Relaxed crystal structures

MoCl3 (C2/c), relaxed in r2SCAN+rVV10:
{"group": "C2/c", "cell": {"a": 6.147, "b": 9.888, "c": 11.918, "beta": 91.01}, "sites": [["Mo", "4e", 0, 0.0174, 0.25], ["Mo", "4e", 0, 0.3075, 0.25], ["Cl", "8f", 0.1657, 0.1681, 0.6374], ["Cl", "8f", 0.1646, 0.4935, 0.1376], ["Cl", "8f", 0.1602, 0.1623, 0.1145]]}

MoCl4 (Immm), relaxed in r2SCAN+rVV10:
{"group": "Immm", "cell": {"a": 8.797, "b": 8.026, "c": 6.572}, "sites": [["Mo", "4i", 0, 0, 0.2132], ["Cl", "4e", 0.2155, 0, 0], ["Cl", "4f", 0.6853, 0.5, 0], ["Cl", "8l", 0, 0.2848, 0.241]]}

Na2MoCl4 (P4/mmm), relaxed in r2SCAN+rVV10:
{"group": "P4/mmm", "cell": {"a": 6.811, "c": 7.022}, "sites": [["Na", "2e", 0, 0.5, 0.5], ["Na", "2f", 0, 0.5, 0], ["Mo", "2g", 0, 0, 0.1542], ["Cl", "8r", 0.2448, 0.2448, 0.242]]}

MoCl3 (Pm-3m), relaxed in r2SCAN+rVV10:
{"group": "Pm-3m", "cell": {"a": 4.85}, "sites": [["Mo", "1a", 0, 0, 0], ["Cl", "3d", 0.5, 0, 0]]}

CsMoCl4 (P4/mbm), relaxed in r2SCAN+rVV10:
{"group": "P4/mbm", "cell": {"a": 6.594, "c": 8.056}, "sites": [["Mo", "2a", 0, 0, 0], ["Cs", "2c", 0, 0.5, 0.5], ["Cl", "4g", 0.1714, 0.6714, 0], ["Cl", "4e", 0, 0, 0.3016]]}

WMoCl6 (Fm-3m), relaxed in r2SCAN+rVV10:
{"group": "Fm-3m", "cell": {"a": 9.668}, "sites": [["Mo", "4a", 0, 0, 0], ["W", "4b", 0.5, 0.5, 0.5], ["Cl", "24e", 0.2509, 0, 0]]}
